Relaxed structures from a DFT study of interstitial H at the I2 stacking fault on (0001) in Ru (P63/mmc)

They can include metastable forms and reference structures, such as a clean host or a free molecule. Learned potentials proposed many of the starting structures, and made any amorphous part.

A guest at one site (HRu144), relaxed in r2SCAN:
145
Lattice="8.1128 -4.6839 0 0 9.3679 0 -1.3521 -0.7807 25.6536" pbc="T T T"
Ru 6.762 -3.903 2.087
Ru 2.705 -1.56 2.087
Ru 5.41 -1.56 2.087
Ru 1.353 0.781 2.088
Ru 4.058 0.781 2.087
Ru 6.762 0.781 2.087
Ru 0.001 3.123 2.087
Ru 2.706 3.124 2.087
Ru 5.41 3.124 2.087
Ru 1.354 5.465 2.087
Ru 4.057 5.465 2.087
Ru 0.001 7.808 2.087
Ru 4.06 -2.34 4.218
Ru 6.764 -2.34 4.22
Ru 0.003 0.002 4.22
Ru 2.708 0.003 4.22
Ru 5.412 0.002 4.22
Ru 1.356 2.344 4.22
Ru 4.06 2.344 4.219
Ru 6.765 2.344 4.22
Ru 0.004 4.686 4.218
Ru 2.708 4.686 4.22
Ru 5.412 4.687 4.22
Ru 1.355 7.028 4.22
Ru 6.761 -3.903 6.358
Ru 2.705 -1.561 6.354
Ru 5.408 -1.561 6.359
Ru 1.353 0.781 6.358
Ru 4.057 0.781 6.359
Ru 6.761 0.78 6.359
Ru 0 3.123 6.354
Ru 2.705 3.123 6.359
Ru 5.408 3.123 6.354
Ru 1.352 5.464 6.359
Ru 4.056 5.465 6.359
Ru 0 7.807 6.358
Ru 4.058 -2.341 8.468
Ru 6.763 -2.337 8.47
Ru 0.001 0.001 8.464
Ru 2.709 -0.001 8.469
Ru 5.41 0.001 8.473
Ru 1.353 2.347 8.469
Ru 4.058 2.343 8.468
Ru 6.758 2.341 8.469
Ru 0.001 4.685 8.468
Ru 2.706 4.685 8.473
Ru 5.407 4.683 8.469
Ru 1.357 7.025 8.47
Ru 6.716 -3.889 10.584
Ru 2.702 -1.571 10.602
Ru 5.397 -1.573 10.607
Ru 1.379 0.796 10.585
Ru 4.043 0.779 10.606
Ru 6.757 0.777 10.607
Ru -0.009 3.126 10.602
Ru 2.696 3.112 10.606
Ru 5.392 3.113 10.602
Ru 1.336 5.461 10.607
Ru 4.051 5.463 10.607
Ru -0.01 7.761 10.584
H 0 0 11.722
Ru 5.41 -3.113 12.842
Ru 4.062 -0.779 12.837
Ru 6.776 -0.777 12.837
Ru 2.721 1.571 12.842
Ru 5.417 1.572 12.838
Ru 1.356 3.907 12.837
Ru 4.07 3.905 12.838
Ru 0.009 6.242 12.842
Ru 2.715 6.257 12.837
Ru 1.397 -0.795 12.86
Ru 0.01 1.607 12.86
Ru 6.734 3.888 12.859
Ru 4.055 -2.343 14.976
Ru 6.755 -2.341 14.974
Ru -0.001 -0.001 14.979
Ru 2.706 0.002 14.975
Ru 5.407 -0.001 14.971
Ru 1.354 2.343 14.975
Ru 4.054 2.341 14.976
Ru 6.759 2.337 14.975
Ru -0.002 4.683 14.976
Ru 2.703 4.683 14.971
Ru 5.403 4.685 14.975
Ru 1.35 7.021 14.974
Ru 5.408 -3.122 17.09
Ru 1.352 -0.781 17.086
Ru 4.056 -0.781 17.085
Ru 6.76 -0.78 17.085
Ru 0 1.562 17.086
Ru 2.704 1.561 17.089
Ru 5.408 1.561 17.085
Ru 1.352 3.904 17.085
Ru 4.055 3.903 17.085
Ru 6.76 3.903 17.086
Ru 0 6.245 17.09
Ru 2.704 6.245 17.085
Ru 4.052 -2.344 19.225
Ru 6.757 -2.343 19.224
Ru -0.004 -0.002 19.224
Ru 2.701 -0.002 19.224
Ru 5.405 -0.002 19.223
Ru 1.348 2.34 19.224
Ru 4.053 2.34 19.225
Ru 6.756 2.34 19.224
Ru -0.004 4.682 19.225
Ru 2.701 4.682 19.223
Ru 5.404 4.681 19.224
Ru 1.349 7.024 19.224
Ru 5.407 -3.124 21.357
Ru 1.35 -0.781 21.356
Ru 4.055 -0.781 21.357
Ru 6.759 -0.781 21.357
Ru -0.001 1.56 21.356
Ru 2.703 1.56 21.357
Ru 5.407 1.56 21.357
Ru 1.351 3.903 21.357
Ru 4.055 3.903 21.357
Ru 6.76 3.903 21.356
Ru -0.002 6.245 21.357
Ru 2.703 6.244 21.357
Ru 4.054 -2.343 23.485
Ru 6.758 -2.343 23.484
Ru -0.002 -0.001 23.487
Ru 2.702 -0.001 23.485
Ru 5.406 -0.001 23.486
Ru 1.35 2.341 23.485
Ru 4.054 2.341 23.485
Ru 6.758 2.341 23.484
Ru -0.002 4.682 23.485
Ru 2.702 4.683 23.486
Ru 5.406 4.682 23.484
Ru 1.35 7.025 23.484
Ru 2.707 -3.121 25.612
Ru 5.411 -3.121 25.613
Ru -1.35 -0.779 25.611
Ru 1.354 -0.779 25.613
Ru 4.059 -0.779 25.612
Ru 0.003 1.563 25.613
Ru 2.706 1.563 25.612
Ru 5.411 1.563 25.613
Ru -1.35 3.905 25.612
Ru 1.354 3.905 25.612
Ru 4.059 3.905 25.613
Ru 0.002 6.247 25.613

A guest at one site (HRu144), relaxed in r2SCAN:
145
Lattice="8.1128 -4.6839 0 0 9.3679 0 -1.3521 -0.7807 25.6536" pbc="T T T"
Ru 6.762 -3.903 2.087
Ru 2.705 -1.56 2.087
Ru 5.41 -1.56 2.087
Ru 1.354 0.781 2.087
Ru 4.058 0.781 2.087
Ru 6.762 0.781 2.087
Ru 0.002 3.123 2.087
Ru 2.706 3.123 2.087
Ru 5.409 3.123 2.087
Ru 1.354 5.465 2.087
Ru 4.057 5.465 2.087
Ru 0.001 7.808 2.087
Ru 4.06 -2.34 4.22
Ru 6.764 -2.34 4.22
Ru 0.003 0.002 4.221
Ru 2.708 0.001 4.22
Ru 5.413 0.002 4.221
Ru 1.355 2.345 4.22
Ru 4.061 2.345 4.221
Ru 6.764 2.344 4.22
Ru 0.004 4.686 4.22
Ru 2.708 4.687 4.221
Ru 5.412 4.686 4.22
Ru 1.356 7.028 4.22
Ru 6.759 -3.904 6.358
Ru 2.705 -1.564 6.356
Ru 5.41 -1.563 6.358
Ru 1.349 0.779 6.353
Ru 4.06 0.779 6.353
Ru 6.763 0.78 6.358
Ru -0.002 3.124 6.356
Ru 2.705 3.127 6.353
Ru 5.411 3.124 6.357
Ru 1.352 5.466 6.358
Ru 4.057 5.467 6.358
Ru -0.001 7.806 6.358
Ru 4.056 -2.341 8.474
Ru 6.763 -2.34 8.474
Ru -0.004 -0.002 8.469
Ru 2.705 -0.025 8.454
Ru 5.416 -0.002 8.468
Ru 6.762 2.344 8.474
Ru 1.331 2.356 8.454
Ru 4.081 2.356 8.454
Ru 0.001 4.683 8.474
Ru 2.706 4.691 8.468
Ru 5.411 4.684 8.474
Ru 1.356 7.027 8.474
H 2.702 1.56 9.638
Ru 6.755 -3.915 10.605
Ru 2.695 -1.577 10.617
Ru 5.401 -1.56 10.606
Ru 1.291 0.746 10.637
Ru 4.1 0.745 10.639
Ru 6.747 0.769 10.605
Ru -0.018 3.122 10.617
Ru 5.409 3.123 10.617
Ru 2.695 3.178 10.639
Ru 1.35 5.458 10.606
Ru 4.04 5.458 10.605
Ru -0.013 7.808 10.605
Ru 5.418 -3.117 12.842
Ru 1.365 -0.777 12.84
Ru 4.061 -0.778 12.839
Ru 6.777 -0.78 12.842
Ru 0.01 1.571 12.84
Ru 5.416 1.571 12.838
Ru 1.357 3.906 12.839
Ru 4.069 3.905 12.838
Ru 6.762 3.904 12.841
Ru 0.01 6.251 12.842
Ru 2.713 6.259 12.842
Ru 2.714 1.567 12.854
Ru 4.055 -2.346 14.976
Ru 6.756 -2.342 14.975
Ru -0.002 -0.001 14.975
Ru 2.702 -0.003 14.974
Ru 5.406 -0.001 14.974
Ru 1.349 2.341 14.974
Ru 4.056 2.342 14.974
Ru 6.761 2.342 14.976
Ru -0.004 4.685 14.976
Ru 2.702 4.683 14.974
Ru 5.409 4.684 14.976
Ru 1.35 7.022 14.975
Ru 5.408 -3.123 17.089
Ru 1.351 -0.781 17.085
Ru 4.056 -0.781 17.085
Ru 6.76 -0.781 17.087
Ru -0.001 1.561 17.085
Ru 2.704 1.561 17.087
Ru 5.408 1.561 17.085
Ru 1.352 3.903 17.085
Ru 4.056 3.903 17.085
Ru 6.76 3.903 17.087
Ru -0.001 6.245 17.089
Ru 2.703 6.245 17.087
Ru 4.052 -2.344 19.224
Ru 6.757 -2.344 19.223
Ru -0.004 -0.002 19.224
Ru 2.7 -0.002 19.223
Ru 5.404 -0.002 19.225
Ru 1.348 2.34 19.223
Ru 4.052 2.34 19.223
Ru 6.756 2.34 19.223
Ru -0.004 4.681 19.224
Ru 2.7 4.682 19.225
Ru 5.405 4.681 19.223
Ru 1.348 7.024 19.223
Ru 5.407 -3.124 21.357
Ru 1.351 -0.782 21.356
Ru 4.054 -0.782 21.356
Ru 6.759 -0.782 21.357
Ru -0.002 1.561 21.356
Ru 2.703 1.56 21.358
Ru 5.407 1.561 21.356
Ru 1.35 3.902 21.356
Ru 4.055 3.902 21.356
Ru 6.759 3.902 21.357
Ru -0.002 6.244 21.357
Ru 2.702 6.245 21.357
Ru 4.054 -2.343 23.485
Ru 6.758 -2.343 23.485
Ru -0.003 -0.002 23.485
Ru 2.702 -0.002 23.485
Ru 5.406 -0.002 23.485
Ru 1.35 2.341 23.485
Ru 4.054 2.341 23.484
Ru 6.758 2.34 23.485
Ru -0.003 4.683 23.485
Ru 2.702 4.683 23.485
Ru 5.406 4.682 23.485
Ru 1.35 7.024 23.485
Ru 2.706 -3.121 25.613
Ru 5.411 -3.121 25.613
Ru -1.35 -0.779 25.612
Ru 1.354 -0.78 25.611
Ru 4.058 -0.779 25.612
Ru 0.002 1.563 25.611
Ru 2.707 1.563 25.611
Ru 5.41 1.563 25.612
Ru -1.35 3.904 25.613
Ru 1.354 3.904 25.612
Ru 4.058 3.904 25.612
Ru 0.003 6.247 25.613

A guest at one site (HRu144), relaxed in r2SCAN:
145
Lattice="8.1128 -4.6839 0 0 9.3679 0 -1.3521 -0.7807 25.6536" pbc="T T T"
Ru 6.762 -3.903 2.085
Ru 2.706 -1.56 2.087
Ru 5.41 -1.56 2.086
Ru 1.353 0.781 2.087
Ru 4.058 0.781 2.087
Ru 6.762 0.781 2.086
Ru 0.001 3.123 2.087
Ru 2.705 3.123 2.087
Ru 5.41 3.123 2.087
Ru 1.354 5.465 2.086
Ru 4.057 5.465 2.086
Ru 0.001 7.807 2.085
Ru 4.059 -2.34 4.217
Ru 6.764 -2.34 4.217
Ru 0.003 0.002 4.219
Ru 2.708 0.001 4.219
Ru 5.413 0.002 4.219
Ru 1.355 2.344 4.219
Ru 4.06 2.344 4.219
Ru 6.763 2.345 4.217
Ru 0.004 4.685 4.217
Ru 2.708 4.687 4.219
Ru 5.412 4.685 4.217
Ru 1.356 7.028 4.217
Ru 6.758 -3.903 6.354
Ru 2.705 -1.559 6.361
Ru 5.409 -1.563 6.355
Ru 1.352 0.781 6.352
Ru 4.057 0.78 6.353
Ru 6.763 0.781 6.354
Ru 0.002 3.122 6.361
Ru 2.704 3.123 6.353
Ru 5.407 3.122 6.362
Ru 1.351 5.466 6.355
Ru 4.058 5.467 6.354
Ru -0.001 7.804 6.354
Ru 4.059 -2.341 8.469
Ru 6.763 -2.343 8.468
Ru -0.008 -0.005 8.457
Ru 2.705 -0.001 8.469
Ru 5.419 -0.004 8.458
Ru 1.352 2.343 8.469
Ru 4.06 2.344 8.469
Ru 6.762 2.341 8.468
Ru 0.002 4.685 8.469
Ru 2.706 4.695 8.458
Ru 5.409 4.685 8.468
Ru 1.353 7.028 8.468
Ru 6.751 -3.915 10.604
Ru 2.696 -1.565 10.61
Ru 5.402 -1.565 10.606
Ru 1.244 0.718 10.578
Ru 4.147 0.716 10.579
Ru 6.752 0.771 10.603
Ru -0.007 3.117 10.61
Ru 5.399 3.117 10.611
Ru 2.694 3.233 10.579
Ru 1.346 5.461 10.606
Ru 4.043 5.462 10.603
Ru -0.015 7.804 10.604
H 2.697 1.557 11.18
Ru 5.42 -3.116 12.839
Ru 1.369 -0.784 12.839
Ru 4.058 -0.783 12.838
Ru 6.779 -0.782 12.842
Ru 0.006 1.577 12.839
Ru 5.419 1.577 12.838
Ru 1.351 3.906 12.838
Ru 4.075 3.904 12.838
Ru 6.759 3.902 12.841
Ru 0.011 6.251 12.839
Ru 2.713 6.262 12.842
Ru 2.714 1.567 12.949
Ru 4.055 -2.345 14.975
Ru 6.758 -2.342 14.974
Ru -0.003 -0.002 14.973
Ru 2.702 -0.014 14.983
Ru 5.409 -0.002 14.973
Ru 1.339 2.347 14.983
Ru 4.068 2.348 14.985
Ru 6.761 2.342 14.975
Ru -0.004 4.684 14.975
Ru 2.702 4.685 14.973
Ru 5.408 4.684 14.975
Ru 1.351 7.023 14.974
Ru 5.408 -3.123 17.09
Ru 1.349 -0.782 17.088
Ru 4.059 -0.782 17.088
Ru 6.76 -0.781 17.088
Ru -0.003 1.559 17.088
Ru 2.704 1.561 17.094
Ru 5.41 1.559 17.088
Ru 1.352 3.906 17.088
Ru 4.056 3.906 17.088
Ru 6.761 3.903 17.088
Ru 0 6.245 17.09
Ru 2.704 6.245 17.088
Ru 4.053 -2.344 19.225
Ru 6.757 -2.344 19.225
Ru -0.004 -0.002 19.228
Ru 2.701 -0.003 19.225
Ru 5.406 -0.002 19.228
Ru 1.348 2.34 19.225
Ru 4.053 2.34 19.225
Ru 6.757 2.34 19.225
Ru -0.004 4.682 19.225
Ru 2.701 4.682 19.228
Ru 5.405 4.682 19.225
Ru 1.348 7.024 19.225
Ru 5.407 -3.123 21.359
Ru 1.351 -0.782 21.357
Ru 4.055 -0.782 21.357
Ru 6.76 -0.782 21.358
Ru -0.001 1.561 21.357
Ru 2.703 1.561 21.359
Ru 5.407 1.561 21.357
Ru 1.35 3.902 21.357
Ru 4.056 3.902 21.357
Ru 6.759 3.902 21.359
Ru -0.001 6.244 21.359
Ru 2.703 6.246 21.358
Ru 4.054 -2.343 23.486
Ru 6.759 -2.343 23.486
Ru -0.002 -0.001 23.485
Ru 2.702 -0.001 23.484
Ru 5.406 -0.001 23.486
Ru 1.35 2.341 23.484
Ru 4.055 2.341 23.485
Ru 6.758 2.341 23.486
Ru -0.002 4.683 23.486
Ru 2.702 4.683 23.486
Ru 5.406 4.682 23.486
Ru 1.35 7.025 23.486
Ru 2.706 -3.121 25.612
Ru 5.412 -3.121 25.612
Ru -1.35 -0.779 25.613
Ru 1.355 -0.779 25.612
Ru 4.058 -0.779 25.613
Ru 0.002 1.563 25.612
Ru 2.707 1.563 25.613
Ru 5.41 1.563 25.612
Ru -1.35 3.904 25.612
Ru 1.354 3.904 25.613
Ru 4.058 3.904 25.612
Ru 0.003 6.247 25.612

A guest at one site (HRu144), relaxed in r2SCAN:
145
Lattice="8.1128 -4.6839 0 0 9.3679 0 -1.3521 -0.7807 25.6536" pbc="T T T"
Ru 6.761 -3.903 2.087
Ru 2.705 -1.561 2.089
Ru 5.409 -1.561 2.087
Ru 1.352 0.781 2.088
Ru 4.058 0.781 2.088
Ru 6.762 0.781 2.087
Ru 0 3.123 2.089
Ru 2.705 3.124 2.088
Ru 5.41 3.123 2.089
Ru 1.353 5.465 2.087
Ru 4.058 5.466 2.087
Ru 0.001 7.807 2.087
Ru 4.06 -2.341 4.222
Ru 6.763 -2.34 4.222
Ru -0.001 0 4.218
Ru 2.707 -0.003 4.218
Ru 5.415 0 4.218
Ru 1.351 2.346 4.218
Ru 4.064 2.346 4.218
Ru 6.765 2.344 4.222
Ru 0.002 4.687 4.222
Ru 2.707 4.69 4.218
Ru 5.412 4.687 4.222
Ru 1.355 7.027 4.222
Ru 1.322 0.764 6.34
Ru 4.086 0.764 6.34
Ru 2.704 3.157 6.34
Ru 6.76 -3.905 6.364
Ru 2.704 -1.571 6.359
Ru 5.41 -1.561 6.364
Ru 6.761 0.779 6.363
Ru -0.009 3.127 6.359
Ru 5.416 3.127 6.359
Ru 1.353 5.466 6.364
Ru 4.055 5.466 6.363
Ru -0.002 7.807 6.364
H 2.703 1.561 7.427
Ru 4.057 -2.342 8.478
Ru 6.761 -2.34 8.478
Ru -0.007 -0.004 8.483
Ru 2.705 -0.032 8.499
Ru 5.417 -0.004 8.482
Ru 6.762 2.344 8.478
Ru 1.324 2.359 8.499
Ru 4.086 2.359 8.499
Ru 0 4.685 8.478
Ru 2.705 4.694 8.482
Ru 5.411 4.685 8.478
Ru 1.354 7.025 8.478
Ru 6.749 -3.91 10.614
Ru 2.694 -1.569 10.618
Ru 5.4 -1.568 10.614
Ru 1.337 0.772 10.616
Ru 4.052 0.772 10.616
Ru 6.752 0.774 10.613
Ru -0.012 3.118 10.618
Ru 2.695 3.123 10.616
Ru 5.4 3.118 10.618
Ru 1.342 5.46 10.614
Ru 4.046 5.46 10.613
Ru -0.012 7.8 10.614
Ru 5.418 -3.117 12.842
Ru 1.361 -0.776 12.843
Ru 4.066 -0.776 12.843
Ru 6.767 -0.774 12.845
Ru 0.008 1.567 12.843
Ru 2.714 1.567 12.84
Ru 5.418 1.567 12.843
Ru 1.361 3.909 12.843
Ru 4.066 3.908 12.843
Ru 6.772 3.91 12.846
Ru 2.713 6.248 12.845
Ru 0.009 6.251 12.842
Ru 4.054 -2.343 14.975
Ru 6.758 -2.343 14.975
Ru -0.002 -0.001 14.976
Ru 2.702 -0.001 14.974
Ru 5.406 -0.001 14.976
Ru 1.35 2.341 14.974
Ru 4.054 2.341 14.974
Ru 6.759 2.341 14.975
Ru -0.002 4.683 14.975
Ru 2.702 4.683 14.976
Ru 5.406 4.683 14.975
Ru 1.35 7.025 14.975
Ru 5.408 -3.123 17.086
Ru 1.352 -0.781 17.086
Ru 4.055 -0.781 17.086
Ru 6.76 -0.781 17.086
Ru -0.001 1.561 17.086
Ru 2.703 1.561 17.086
Ru 5.408 1.561 17.086
Ru 1.351 3.903 17.086
Ru 4.056 3.903 17.086
Ru 6.76 3.903 17.086
Ru -0.001 6.245 17.086
Ru 2.704 6.245 17.086
Ru 4.052 -2.344 19.224
Ru 6.757 -2.344 19.224
Ru -0.004 -0.002 19.224
Ru 2.7 -0.002 19.224
Ru 5.405 -0.002 19.224
Ru 1.348 2.34 19.224
Ru 4.052 2.34 19.224
Ru 6.756 2.34 19.224
Ru -0.004 4.682 19.224
Ru 2.7 4.682 19.224
Ru 5.404 4.682 19.224
Ru 1.348 7.024 19.224
Ru 5.407 -3.124 21.357
Ru 1.35 -0.782 21.358
Ru 4.054 -0.781 21.357
Ru 6.759 -0.782 21.357
Ru -0.002 1.56 21.358
Ru 2.703 1.561 21.357
Ru 5.407 1.56 21.357
Ru 1.35 3.902 21.357
Ru 4.055 3.902 21.357
Ru 6.759 3.902 21.357
Ru -0.002 6.244 21.357
Ru 2.702 6.244 21.357
Ru 4.054 -2.343 23.485
Ru 6.758 -2.344 23.485
Ru -0.003 -0.002 23.485
Ru 2.702 -0.001 23.485
Ru 5.406 -0.002 23.485
Ru 1.349 2.341 23.485
Ru 4.054 2.341 23.485
Ru 6.758 2.34 23.485
Ru -0.003 4.683 23.485
Ru 2.701 4.683 23.485
Ru 5.406 4.682 23.485
Ru 1.349 7.024 23.485
Ru 2.706 -3.121 25.612
Ru 5.41 -3.121 25.612
Ru -1.35 -0.779 25.612
Ru 1.354 -0.779 25.612
Ru 4.058 -0.779 25.612
Ru 0.002 1.563 25.612
Ru 2.706 1.562 25.612
Ru 5.41 1.563 25.612
Ru -1.351 3.904 25.612
Ru 1.354 3.904 25.612
Ru 4.058 3.904 25.612
Ru 0.002 6.246 25.612

A guest at one site (HRu144), relaxed in r2SCAN:
145
Lattice="8.1128 -4.6839 0 0 9.3679 0 -1.3521 -0.7807 25.6536" pbc="T T T"
H 2.705 1.562 1.027
Ru 6.762 -3.904 2.091
Ru 2.705 -1.569 2.095
Ru 5.411 -1.559 2.09
Ru 1.324 0.765 2.113
Ru 4.087 0.765 2.113
Ru 6.761 0.78 2.091
Ru -0.007 3.128 2.095
Ru 5.417 3.128 2.095
Ru 2.706 3.157 2.113
Ru 1.355 5.466 2.09
Ru 4.056 5.467 2.091
Ru 0 7.809 2.091
Ru 4.06 -2.34 4.227
Ru 6.763 -2.339 4.227
Ru -0.001 0 4.232
Ru 2.708 -0.003 4.232
Ru 5.415 0 4.232
Ru 1.351 2.347 4.232
Ru 4.064 2.347 4.231
Ru 6.765 2.345 4.227
Ru 0.003 4.687 4.227
Ru 2.707 4.691 4.232
Ru 5.412 4.687 4.227
Ru 1.355 7.028 4.227
Ru 6.76 -3.903 6.367
Ru 2.704 -1.562 6.366
Ru 5.409 -1.561 6.367
Ru 1.351 0.781 6.367
Ru 4.057 0.781 6.367
Ru 6.761 0.781 6.367
Ru -0.001 3.124 6.366
Ru 2.704 3.124 6.367
Ru 5.409 3.124 6.366
Ru 1.352 5.466 6.367
Ru 4.057 5.466 6.367
Ru 0 7.807 6.367
Ru 4.058 -2.341 8.479
Ru 6.762 -2.34 8.479
Ru 0.001 0.001 8.479
Ru 2.706 0.001 8.478
Ru 5.41 0.001 8.479
Ru 1.353 2.343 8.478
Ru 4.058 2.343 8.478
Ru 6.762 2.343 8.479
Ru 0.001 4.685 8.479
Ru 2.706 4.685 8.479
Ru 5.41 4.685 8.479
Ru 1.354 7.027 8.479
Ru 6.751 -3.909 10.61
Ru 2.694 -1.566 10.61
Ru 5.398 -1.566 10.61
Ru 1.342 0.775 10.61
Ru 4.047 0.776 10.61
Ru 6.751 0.775 10.61
Ru -0.009 3.117 10.61
Ru 2.694 3.118 10.61
Ru 5.399 3.118 10.61
Ru 1.342 5.459 10.61
Ru 4.046 5.459 10.61
Ru -0.01 7.802 10.61
Ru 5.418 -3.117 12.839
Ru 1.361 -0.775 12.838
Ru 4.065 -0.775 12.838
Ru 6.77 -0.775 12.838
Ru 0.009 1.567 12.838
Ru 2.714 1.567 12.838
Ru 5.417 1.568 12.838
Ru 1.361 3.909 12.838
Ru 4.065 3.908 12.838
Ru 6.77 3.909 12.838
Ru 0.009 6.251 12.839
Ru 2.713 6.251 12.838
Ru 4.054 -2.343 14.97
Ru 6.759 -2.343 14.97
Ru -0.002 -0.001 14.97
Ru 2.702 -0.001 14.97
Ru 5.407 0 14.97
Ru 1.35 2.341 14.97
Ru 4.054 2.341 14.97
Ru 6.758 2.341 14.97
Ru -0.002 4.683 14.97
Ru 2.702 4.683 14.97
Ru 5.406 4.683 14.97
Ru 1.35 7.025 14.97
Ru 5.408 -3.122 17.081
Ru 1.351 -0.781 17.081
Ru 4.056 -0.78 17.081
Ru 6.76 -0.781 17.081
Ru -0.001 1.562 17.081
Ru 2.704 1.562 17.08
Ru 5.408 1.562 17.081
Ru 1.352 3.904 17.081
Ru 4.056 3.903 17.081
Ru 6.76 3.904 17.081
Ru -0.001 6.245 17.081
Ru 2.703 6.245 17.081
Ru 4.052 -2.344 19.219
Ru 6.757 -2.344 19.219
Ru -0.004 -0.002 19.219
Ru 2.7 -0.002 19.219
Ru 5.404 -0.002 19.219
Ru 1.348 2.34 19.219
Ru 4.052 2.34 19.219
Ru 6.756 2.34 19.219
Ru -0.004 4.682 19.219
Ru 2.7 4.682 19.219
Ru 5.404 4.682 19.219
Ru 1.348 7.025 19.219
Ru 5.406 -3.123 21.352
Ru 1.35 -0.782 21.353
Ru 4.055 -0.781 21.353
Ru 6.759 -0.781 21.352
Ru -0.002 1.561 21.353
Ru 2.703 1.561 21.353
Ru 5.407 1.561 21.352
Ru 1.35 3.903 21.353
Ru 4.055 3.903 21.352
Ru 6.758 3.903 21.353
Ru -0.002 6.245 21.352
Ru 2.703 6.245 21.352
Ru 4.054 -2.344 23.482
Ru 6.754 -2.341 23.477
Ru -0.007 -0.003 23.478
Ru 2.706 -0.003 23.478
Ru 5.407 -0.001 23.482
Ru 1.35 2.346 23.478
Ru 4.058 2.343 23.477
Ru 6.757 2.34 23.482
Ru -0.003 4.684 23.482
Ru 2.702 4.684 23.482
Ru 5.405 4.683 23.482
Ru 1.349 7.021 23.477
Ru 5.411 -3.119 25.613
Ru 1.354 -0.813 25.59
Ru 4.066 -0.783 25.609
Ru 6.761 -0.78 25.613
Ru -0.027 1.58 25.59
Ru 2.735 1.58 25.591
Ru 5.41 1.565 25.613
Ru 1.354 3.914 25.609
Ru 4.06 3.904 25.613
Ru 6.755 3.901 25.609
Ru 0.004 6.246 25.613
Ru 2.705 6.246 25.613

A guest at one site (HRu144), relaxed in r2SCAN:
145
Lattice="8.1128 -4.6839 0 0 9.3679 0 -1.3521 -0.7807 25.6536" pbc="T T T"
Ru 4.058 2.343 0.05
Ru 6.763 -3.902 2.095
Ru 2.705 -1.562 2.095
Ru 5.41 -1.562 2.095
Ru 1.352 0.78 2.094
Ru 4.058 0.769 2.104
Ru 6.763 0.78 2.094
Ru 0 3.123 2.095
Ru 2.695 3.13 2.104
Ru 5.42 3.129 2.103
Ru 1.352 5.466 2.095
Ru 4.057 5.466 2.094
Ru 0.002 7.808 2.095
Ru 4.06 -2.34 4.229
Ru 6.764 -2.34 4.228
Ru 0.003 0.002 4.23
Ru 2.706 0.001 4.229
Ru 5.414 0.001 4.229
Ru 1.354 2.343 4.229
Ru 4.06 2.344 4.231
Ru 6.766 2.343 4.228
Ru 0.003 4.686 4.229
Ru 2.708 4.688 4.229
Ru 5.412 4.688 4.228
Ru 1.355 7.028 4.228
Ru 6.761 -3.903 6.367
Ru 2.704 -1.561 6.367
Ru 5.409 -1.561 6.367
Ru 1.352 0.781 6.369
Ru 4.056 0.78 6.366
Ru 6.761 0.781 6.369
Ru 0 3.123 6.367
Ru 2.704 3.123 6.366
Ru 5.409 3.123 6.366
Ru 1.352 5.465 6.367
Ru 4.056 5.465 6.369
Ru 0 7.807 6.367
Ru 4.058 -2.341 8.478
Ru 6.762 -2.341 8.477
Ru 0.001 0.001 8.478
Ru 2.706 0.001 8.477
Ru 5.41 0.001 8.477
Ru 1.354 2.343 8.477
Ru 4.058 2.343 8.479
Ru 6.763 2.343 8.477
Ru 0.002 4.685 8.478
Ru 2.706 4.684 8.477
Ru 5.411 4.685 8.477
Ru 1.354 7.027 8.477
Ru 6.752 -3.908 10.608
Ru 2.695 -1.567 10.609
Ru 5.4 -1.567 10.608
Ru 1.342 0.775 10.608
Ru 4.047 0.777 10.607
Ru 6.751 0.775 10.608
Ru -0.01 3.117 10.609
Ru 2.696 3.116 10.607
Ru 5.399 3.117 10.607
Ru 1.343 5.46 10.608
Ru 4.047 5.459 10.608
Ru -0.008 7.801 10.608
Ru 5.418 -3.117 12.836
Ru 1.362 -0.775 12.836
Ru 4.065 -0.776 12.836
Ru 6.771 -0.776 12.835
Ru 0.01 1.567 12.836
Ru 2.714 1.567 12.838
Ru 5.418 1.568 12.836
Ru 1.361 3.908 12.836
Ru 4.067 3.908 12.836
Ru 6.769 3.908 12.836
Ru 0.009 6.251 12.836
Ru 2.714 6.252 12.835
Ru 4.055 -2.343 14.966
Ru 6.759 -2.343 14.966
Ru -0.001 -0.001 14.967
Ru 2.703 -0.001 14.966
Ru 5.407 -0.001 14.966
Ru 1.351 2.341 14.966
Ru 4.055 2.341 14.966
Ru 6.759 2.341 14.966
Ru -0.001 4.683 14.966
Ru 2.703 4.683 14.966
Ru 5.407 4.683 14.966
Ru 1.351 7.025 14.966
Ru 5.409 -3.123 17.077
Ru 1.353 -0.78 17.076
Ru 4.056 -0.78 17.076
Ru 6.76 -0.781 17.076
Ru 0.001 1.562 17.076
Ru 2.704 1.561 17.08
Ru 5.408 1.562 17.076
Ru 1.352 3.902 17.076
Ru 4.057 3.902 17.076
Ru 6.761 3.903 17.076
Ru 0 6.245 17.077
Ru 2.704 6.245 17.076
Ru 4.053 -2.345 19.214
Ru 6.756 -2.344 19.214
Ru -0.003 -0.002 19.215
Ru 2.701 -0.002 19.219
Ru 5.405 -0.002 19.215
Ru 1.349 2.34 19.219
Ru 4.053 2.34 19.22
Ru 6.759 2.341 19.214
Ru -0.004 4.683 19.214
Ru 2.701 4.681 19.215
Ru 5.406 4.683 19.214
Ru 1.348 7.023 19.214
Ru 1.343 -0.789 21.341
Ru 4.063 -0.789 21.34
Ru 6.758 -0.78 21.347
Ru -0.012 1.558 21.341
Ru 5.418 1.557 21.341
Ru 1.348 3.913 21.34
Ru 4.058 3.913 21.341
Ru 6.761 3.904 21.347
Ru 2.703 6.242 21.347
Ru 5.407 -3.124 21.351
Ru 2.703 1.56 21.353
Ru -0.001 6.245 21.351
Ru 4.058 -2.346 23.484
Ru 6.753 -2.346 23.484
Ru 2.702 -0.097 23.451
Ru 0 0 23.483
Ru 5.404 0 23.483
Ru 6.763 2.338 23.484
Ru 1.267 2.388 23.451
Ru 4.137 2.388 23.452
Ru -0.003 4.688 23.484
Ru 2.702 4.68 23.483
Ru 5.406 4.687 23.484
Ru 1.345 7.021 23.484
H 2.701 1.56 23.969
Ru 2.707 -3.123 25.618
Ru 5.411 -3.121 25.616
Ru -1.349 -0.779 25.618
Ru 1.352 -0.785 25.622
Ru 4.061 -0.785 25.623
Ru -0.004 1.563 25.622
Ru 5.417 1.563 25.622
Ru -1.351 3.905 25.618
Ru 1.351 3.909 25.623
Ru 4.062 3.91 25.622
Ru 0.002 6.246 25.616
